Relaxed structures from a DFT study of an ordered monolayer of the phosphonic acid C8H19O3P (R-PO(OH)2 → RPO3H* + ½ H2, R = octyl) on bare Au(111)

They can include metastable forms, forms that only their symmetry keeps from distorting, and reference structures, such as a clean host or a free molecule. Many lattices were held, and may come from another functional. Learned potentials proposed many of the starting structures, and made any amorphous part.

A slab (12 Au, 8 C, 18 H, 3 O and 1 P atoms), relaxed in rev-vdW-DF2 with the first 6 atoms held:
42
Lattice="0 5.0219 0 -4.3491 -2.5109 0 0 0 42" pbc="T T F"
Au -1.45 -0.837 1
Au -2.899 1.674 1
Au 0 1.674 1
Au -2.899 -1.674 3.367
Au -1.45 0.837 3.367
Au 0 3.348 3.367
Au -2.877 0.004 5.757
Au -4.344 2.504 5.751
Au -1.454 2.523 5.767
Au -4.326 -0.823 8.099
Au -2.858 1.683 8.108
Au -1.427 4.191 8.158
O -3.049 1.51 10.3
O -1.284 -0.674 10.491
H -3.059 -0.964 10.831
O -4.024 -1.235 10.907
P -4.233 2.183 10.993
C -4.115 1.733 12.742
H -1.955 1.768 12.693
H -4.272 0.64 12.761
H -0.609 -0.314 13.284
C -2.765 2.101 13.368
H -2.674 3.202 13.436
H -2.647 0.378 14.668
H -0.413 1.574 14.743
C -2.577 1.481 14.753
H -3.413 1.782 15.415
C -1.25 1.855 15.412
H -1.191 2.956 15.518
H -1.092 0.099 16.667
H -3.234 -1.195 16.787
C -1.046 1.201 16.779
H -1.891 1.468 17.443
C -4.079 -0.925 17.451
H -4.032 0.176 17.56
H -3.92 2.344 18.708
C -3.876 -1.577 18.82
H -1.697 3.568 18.849
C -2.558 -1.178 19.481
H -0.372 1.204 19.48
H -2.511 -0.087 19.639
H -2.426 3.358 20.46

A slab (12 Au, 8 C, 18 H, 3 O and 1 P atoms), relaxed in rev-vdW-DF2 with the first 6 atoms held:
42
Lattice="0 5.0219 0 -4.3491 -2.5109 0 0 0 42" pbc="T T F"
Au -1.45 -0.837 1
Au -2.899 1.674 1
Au 0 1.674 1
Au -2.899 -1.674 3.367
Au -1.45 0.837 3.367
Au 0 3.348 3.367
Au -0.017 0.001 5.75
Au -2.906 -0.016 5.757
Au -1.442 2.519 5.768
Au -2.912 1.662 8.092
Au -0.023 1.667 8.129
Au -1.481 4.161 8.139
O -4.281 -1.038 10.406
O -1.503 -0.614 10.377
H -3.621 0.665 10.785
O -3.367 1.632 10.875
P -0.303 0.105 10.983
C -0.617 0.362 12.749
H -1.583 0.899 12.782
H -3.677 -0.422 12.887
H -0.772 4.396 13.221
C -3.884 -1.337 13.468
H -2.934 3.116 13.488
H -0.937 2.063 14.85
C -4.297 -0.947 14.889
H -3.14 0.878 14.934
H -0.094 0.656 15.505
H -2.311 -0.514 15.64
C -3.298 -0.014 15.573
H -0.381 3.438 16.893
C -3.74 0.434 16.966
H -2.596 2.27 16.996
H -3.895 -0.455 17.607
C -2.753 1.384 17.642
H -1.764 0.891 17.717
C -3.195 1.844 19.032
H -4.18 2.343 18.952
H -2.032 3.689 19.075
H -3.355 0.96 19.675
C -2.192 2.788 19.691
H -1.213 2.298 19.816
H -2.531 3.117 20.686

A slab (12 Au, 8 C, 18 H, 3 O and 1 P atoms), relaxed in rev-vdW-DF2 with the first 6 atoms held:
42
Lattice="0 5.0219 0 -4.3491 -2.5109 0 0 0 42" pbc="T T F"
Au -1.45 -0.837 1
Au -2.899 1.674 1
Au 0 1.674 1
Au -2.899 -1.674 3.367
Au -1.45 0.837 3.367
Au 0 3.348 3.367
Au -2.894 0.004 5.751
Au -4.348 2.498 5.757
Au -1.467 2.518 5.764
Au -1.464 -0.837 8.127
Au -2.923 1.692 8.133
Au 0 1.68 8.095
O -1.38 -0.647 10.41
O -2.953 1.44 10.364
H -0.724 2.674 10.787
O -0.47 1.707 10.873
P -1.756 0.723 10.98
C -2.085 0.476 12.744
H -3.045 -0.072 12.771
H -0.753 3.802 12.894
H -2.255 1.465 13.206
C -0.998 -0.315 13.478
H -0.065 0.28 13.522
H -2.396 -1.265 14.821
C -1.428 -0.728 14.887
H -0.193 2.522 14.953
H -1.625 0.172 15.501
C -0.413 3.398 15.594
H -3.801 1.429 15.703
H -1.858 2.388 16.841
H -4.035 -1.391 17.029
C -0.892 2.916 16.963
H -1.109 3.789 17.607
C -4.254 -0.518 17.674
H -3.289 0.008 17.807
H -1.363 0.964 18.894
C -0.408 1.505 19.034
H -3.521 2.222 19.152
H -0.645 2.379 19.668
C -3.758 -1.908 19.754
H -2.811 -1.376 19.943
H -4.148 -2.25 20.726

A slab (28 Au, 16 C, 36 H, 6 O and 2 P atoms), relaxed in rev-vdW-DF2 with the first 14 atoms held:
88
Lattice="-2.8994 10.0437 0 -4.3491 -2.5109 0 0 0 42" pbc="T T F"
Au -4.349 -0.837 1
Au -1.45 -0.837 1
Au -2.899 1.674 1
Au -4.349 4.185 1
Au -1.45 4.185 1
Au -5.799 6.696 1
Au -2.899 6.696 1
Au -2.899 -1.674 3.367
Au -4.349 0.837 3.367
Au -1.45 0.837 3.367
Au -5.799 3.348 3.367
Au -2.899 3.348 3.367
Au -4.349 5.859 3.367
Au -2.899 8.37 3.367
Au -1.44 2.536 5.733
Au -4.362 2.55 5.711
Au -2.921 5.08 5.727
Au -4.356 -2.47 5.831
Au -2.894 0.028 5.765
Au -5.827 5.083 5.754
Au -4.365 7.575 5.826
Au -2.948 1.824 8.108
Au -4.355 4.244 8.091
Au -1.469 4.281 8.098
Au -2.974 6.753 8.133
Au -4.414 -0.692 8.174
Au -1.521 -0.701 8.203
Au -5.869 6.778 8.186
O -2.073 6.455 10.167
O -5.701 6.444 10.36
O -1.817 -0.701 10.518
O -4.357 -0.132 10.538
H -1.636 1.915 10.848
O -2.623 1.697 10.863
P -2.962 0.136 11.108
P -6.138 5.158 11.082
H -3.778 8.448 11.436
H -3.909 4.718 11.623
O -3.063 7.972 11.986
H -5.22 2.54 12.051
C -4.834 4.663 12.227
H -4.058 -1.984 12.697
C -3.009 -0.089 12.9
C -4.995 3.27 12.851
H -4.76 5.451 12.998
H -5.264 7.898 13.149
C -3.268 -1.539 13.329
H -2.061 0.294 13.321
H -3.815 0.575 13.259
H -4.014 2.975 13.267
H -2.693 5.949 13.555
H -1.944 3.542 13.808
C -1.699 5.687 13.957
C -1.736 4.298 14.593
H -3.076 8.944 14.58
H -5.833 3.93 14.739
C -3.676 -1.631 14.8
H -4.619 -1.071 14.95
H -5.079 1.544 14.989
H -5.785 6.445 15.231
H -3.77 4.362 15.339
C -6.759 6.973 15.28
H -2.918 -1.124 15.43
H -2.915 1.995 15.611
C -2.754 4.152 15.724
C -2.725 2.771 16.379
H -2.559 4.924 16.493
H -3.808 7.412 16.475
H -1.044 -0.122 16.737
C -2.97 9.394 16.698
H -1.706 2.573 16.762
H -4.748 2.791 17.14
H -2.183 7.433 17.17
C -3.159 7.959 17.187
H -3.83 0.427 17.433
H -6.654 7.426 17.398
C -3.727 2.606 17.522
C -3.66 1.226 18.174
H -3.54 3.386 18.282
H -4.589 5.864 18.367
H -2.669 1.05 18.625
C -3.757 7.867 18.591
H -4.73 8.394 18.603
H -4.414 1.112 18.969
H -2.976 5.9 19.113
C -3.944 6.426 19.062
H -3.106 8.411 19.3
H -4.405 6.377 20.061

A slab (28 Au, 16 C, 36 H, 6 O and 2 P atoms), relaxed in rev-vdW-DF2 with the first 14 atoms held:
88
Lattice="-2.8994 10.0437 0 -4.3491 -2.5109 0 0 0 42" pbc="T T F"
Au -4.349 -0.837 1
Au -1.45 -0.837 1
Au -2.899 1.674 1
Au -4.349 4.185 1
Au -1.45 4.185 1
Au -5.799 6.696 1
Au -2.899 6.696 1
Au -2.899 -1.674 3.367
Au -4.349 0.837 3.367
Au -1.45 0.837 3.367
Au -5.799 3.348 3.367
Au -2.899 3.348 3.367
Au -4.349 5.859 3.367
Au -2.899 8.37 3.367
Au -4.336 -2.474 5.717
Au -2.909 0.058 5.723
Au -4.341 7.563 5.723
Au -4.34 2.565 5.812
Au -1.464 2.568 5.772
Au -5.787 5.044 5.776
Au -2.886 5.059 5.805
Au -4.314 -0.777 8.11
Au -1.43 -0.72 8.079
Au -5.813 6.84 8.111
Au -2.848 6.837 8.123
Au -2.867 1.718 8.173
Au -1.436 4.232 8.187
Au -4.328 4.267 8.174
O -4.023 7.107 10.077
O -4.568 4.582 10.362
O -2.929 1.138 10.528
O -5.479 1.679 10.513
O -4.651 -0.693 10.945
H -1.286 1.601 10.886
P -4.141 5.894 11.037
P -4.318 0.876 11.117
H -2.081 5.165 11.298
O -2.777 5.697 11.823
H -6.26 6.632 11.798
C -5.323 6.363 12.319
H -3.205 3.064 12.524
H -4.658 8.411 12.551
C -4.228 1.184 12.896
H -5.535 5.464 12.923
H -4.877 3.244 13.04
C -3.959 2.66 13.222
C -4.812 7.52 13.187
H -3.408 0.542 13.266
H -5.16 0.826 13.368
H -3.821 7.255 13.6
H -3.829 -1.834 13.938
H -2.64 4.82 14.236
C -5.756 7.864 14.341
H -1.985 -0.224 14.692
C -3.483 2.872 14.66
H -2.526 2.331 14.81
H -4.264 4.872 14.914
H -5.978 6.948 14.924
C -3.29 4.35 14.999
C -2.266 -1.123 15.276
H -4.201 2.416 15.37
H -4.215 8.538 15.696
H -6.212 4.02 15.919
H -4.124 -0.277 15.996
C -3.198 -0.718 16.417
C -2.709 4.595 16.389
H -1.737 4.07 16.477
H -3.49 6.598 16.605
C -2.515 6.08 16.695
H -2.215 1.164 16.844
H -3.52 -1.624 16.967
H -3.368 4.144 17.156
C -2.563 0.269 17.395
H -5.467 5.816 17.587
H -1.653 -0.185 17.834
H -4.417 1.14 18.073
C -1.925 6.36 18.076
H -5.296 3.342 18.165
H -2.732 8.37 18.331
C -6.107 5.343 18.352
C -3.504 0.703 18.518
H -2.574 5.907 18.849
H -2.54 2.613 18.943
H -3.841 -0.189 19.077
H -5.648 5.531 19.335
C -2.87 1.707 19.478
H -1.984 1.276 19.972
H -3.574 2.018 20.265

A slab (28 Au, 16 C, 36 H, 6 O and 2 P atoms), relaxed in rev-vdW-DF2 with the first 14 atoms held:
88
Lattice="-2.8994 10.0437 0 -4.3491 -2.5109 0 0 0 42" pbc="T T F"
Au -4.349 -0.837 1
Au -1.45 -0.837 1
Au -2.899 1.674 1
Au -4.349 4.185 1
Au -1.45 4.185 1
Au -5.799 6.696 1
Au -2.899 6.696 1
Au -2.899 -1.674 3.367
Au -4.349 0.837 3.367
Au -1.45 0.837 3.367
Au -5.799 3.348 3.367
Au -2.899 3.348 3.367
Au -4.349 5.859 3.367
Au -2.899 8.37 3.367
Au -5.8 5.031 5.73
Au -2.906 5.021 5.75
Au -4.359 7.547 5.743
Au -2.92 -0.007 5.762
Au -0.038 0.015 5.775
Au -4.364 2.536 5.775
Au -1.448 2.522 5.771
Au -2.962 1.624 8.146
Au -1.477 4.059 8.139
Au -4.385 4.161 8.112
Au -5.847 6.698 8.12
Au -2.96 6.758 8.059
Au -4.404 -0.891 8.194
Au -1.5 -0.848 8.187
O -2.071 5.48 9.882
O -4.515 4.818 10.281
O -4.81 8.581 10.545
O -4.432 -0.78 10.566
P -3.214 5.31 10.92
H -1.647 1.093 11.009
P -3.039 -0.654 11.203
O -2.62 0.896 11.184
H -3.97 7.395 11.196
H -1.94 3.482 11.739
O -3.44 6.677 11.688
C -2.614 4.214 12.219
H -4.231 2.799 12.325
H -2.917 9.634 12.417
C -3.226 -1.137 12.938
H -1.998 4.845 12.882
H -5.592 6.803 12.86
C -3.716 3.499 13.004
C -6.468 7.42 13.123
H -4.031 -0.498 13.344
H -4.475 4.229 13.346
H -2.299 -0.872 13.477
H -2.341 2.066 13.848
H -3.438 7.7 14.044
C -3.14 2.748 14.204
H -4.677 1.232 14.298
C -6.909 7.108 14.556
H -6.149 5.087 14.673
H -0.601 0.121 14.775
C -2.764 8.125 14.812
H -2.651 3.468 14.887
C -4.175 1.941 14.982
H -4.972 2.618 15.347
H -6.16 7.505 15.27
H -4.18 5.903 15.701
H -2.748 0.535 15.794
C -3.576 1.175 16.161
H -0.676 2.083 16.206
C -3.314 7.825 16.205
H -4.281 8.351 16.335
H -2.547 5.807 16.369
C -3.515 6.334 16.477
C -4.583 0.304 16.908
H -3.114 1.891 16.864
H -2.637 8.248 16.973
H -1.075 3.445 17.26
H -4.886 4.069 17.367
H -3.107 -1.029 17.75
C -4.094 6.042 17.863
H -5.072 6.551 17.961
C -3.977 -0.44 18.098
H -1.003 0.379 18.103
H -3.281 4.037 18.132
C -4.259 4.548 18.138
H -3.439 6.493 18.631
H -3.576 0.293 18.82
C -0.62 1.144 18.797
H -4.729 4.359 19.117
H -1.487 1.708 19.179
H -4.508 -1.889 19.65

A slab (16 Au, 8 C, 18 H, 3 O and 1 P atoms), relaxed in rev-vdW-DF2 with the first 8 atoms held:
46
Lattice="-2.8994 5.0219 0 -4.3491 -2.5109 0 0 0 42" pbc="T T F"
Au -4.349 -0.837 1
Au -1.45 -0.837 1
Au -5.799 1.674 1
Au -2.899 1.674 1
Au -2.899 -1.674 3.367
Au -4.349 0.837 3.367
Au -1.45 0.837 3.367
Au -2.899 3.348 3.367
Au -5.787 -0.004 5.729
Au -4.338 2.52 5.741
Au -2.897 -0.023 5.779
Au -0.006 0.002 5.763
Au -4.308 -0.804 8.133
Au -5.756 1.671 8.102
Au -2.86 1.68 8.104
Au -4.299 4.154 8.154
O -4.815 -0.845 10.319
O -4.11 4.175 10.471
P -0.38 0.319 11.043
H -5.41 3.07 10.964
O -6.098 2.351 11.113
H -3.05 0.536 12.081
H -2.415 2.152 12.394
C -0.967 0.573 12.731
C -2.406 1.113 12.772
H -4.617 -1.257 13.247
H -0.899 -0.406 13.241
H -5.068 1.06 13.593
H -4.437 2.644 14.028
C -2.98 1.045 14.188
C -4.408 1.575 14.318
H -2.955 -0.009 14.532
H -2.319 1.597 14.884
H -2.707 3.945 15.213
H -3.509 -2.002 15.643
C -4.957 1.414 15.737
C -6.377 1.947 15.921
H -4.932 0.342 16.013
H -4.28 1.922 16.451
H -1.78 -0.667 16.806
H -1.116 0.898 17.318
C -2.564 4.29 17.343
C -1.083 -0.187 17.513
H -2.541 3.217 17.613
H -6.232 2.285 18.052
H -1.467 -0.355 18.531

A slab (16 Au, 8 C, 18 H, 3 O and 1 P atoms), relaxed in rev-vdW-DF2 with the first 8 atoms held:
46
Lattice="-2.8994 5.0219 0 -4.3491 -2.5109 0 0 0 42" pbc="T T F"
Au -4.349 -0.837 1
Au -1.45 -0.837 1
Au -5.799 1.674 1
Au -2.899 1.674 1
Au -2.899 -1.674 3.367
Au -4.349 0.837 3.367
Au -1.45 0.837 3.367
Au -2.899 3.348 3.367
Au -0.018 0.02 5.735
Au -1.459 2.525 5.744
Au -2.909 0.004 5.769
Au -4.33 2.516 5.752
Au -4.303 -0.756 8.108
Au -1.427 -0.794 8.138
Au -2.955 1.744 8.149
Au -5.815 1.765 8.094
O -1.371 1.875 9.969
O -1.477 -0.584 10.755
H -2.43 -0.891 10.998
P -0.949 0.899 11.113
O -3.804 -1.655 11.319
H -5.713 1.02 12.191
H -2.944 1.499 12.25
C -1.884 1.454 12.559
C -5.75 0.318 13.044
H -4.72 0.221 13.432
H -1.798 0.69 13.353
H -3.32 3.565 13.711
H -6.023 2.949 13.817
C -2.304 3.422 14.127
C -6.119 2.241 14.663
H -2.412 2.699 14.961
H -5.096 2.088 15.057
H -3.424 -0.13 15.425
H -0.771 0.494 15.368
C -4.093 -2.162 15.755
C -3.559 -0.827 16.277
H -2.739 4.66 16.6
H -2.55 -0.977 16.708
H -5.471 -0.027 16.881
H -3.793 1.878 17.002
C -4.467 -0.173 17.319
C -3.931 1.164 17.831
H -4.605 -0.869 18.168
H -2.953 1.038 18.324
H -4.618 1.627 18.558

A slab (16 Au, 8 C, 18 H, 3 O and 1 P atoms), relaxed in rev-vdW-DF2 with the first 8 atoms held:
46
Lattice="-2.8994 5.0219 0 -4.3491 -2.5109 0 0 0 42" pbc="T T F"
Au -4.349 -0.837 1
Au -1.45 -0.837 1
Au -5.799 1.674 1
Au -2.899 1.674 1
Au -2.899 -1.674 3.367
Au -4.349 0.837 3.367
Au -1.45 0.837 3.367
Au -2.899 3.348 3.367
Au -7.233 2.519 5.747
Au -4.336 2.506 5.723
Au -2.905 -0.004 5.763
Au -1.441 2.485 5.778
Au -5.751 1.674 8.105
Au -2.833 1.691 8.109
Au -4.296 4.176 8.1
Au -4.282 -0.879 8.186
O -3.485 1.713 10.227
O -4.195 -0.787 10.553
P -3.429 0.438 11.083
H -1.206 0.715 11.075
O -1.898 0.022 11.307
H -3.427 2.931 12.426
H -5.223 1.044 12.463
C -4.147 0.908 12.675
C -3.55 2.202 13.246
H -4.057 0.059 13.377
H -2.546 1.997 13.659
H -5.443 3.008 13.891
H -0.847 -0.175 13.99
C -4.437 2.833 14.32
C -3.872 4.153 14.845
H -4.581 2.124 15.16
H -2.859 3.982 15.254
H -2.862 -0.041 15.505
H -1.132 1.807 15.577
C -1.846 -0.209 15.913
C -1.286 1.117 16.431
H -1.976 -0.906 16.765
H -4.633 -1.562 16.869
H -3.186 1.96 17.021
H -5.824 1.323 17.151
C -2.187 1.793 17.465
C -5.975 0.608 17.979
H -2.345 1.102 18.314
H -4.999 0.464 18.47
H -2.304 3.594 18.706
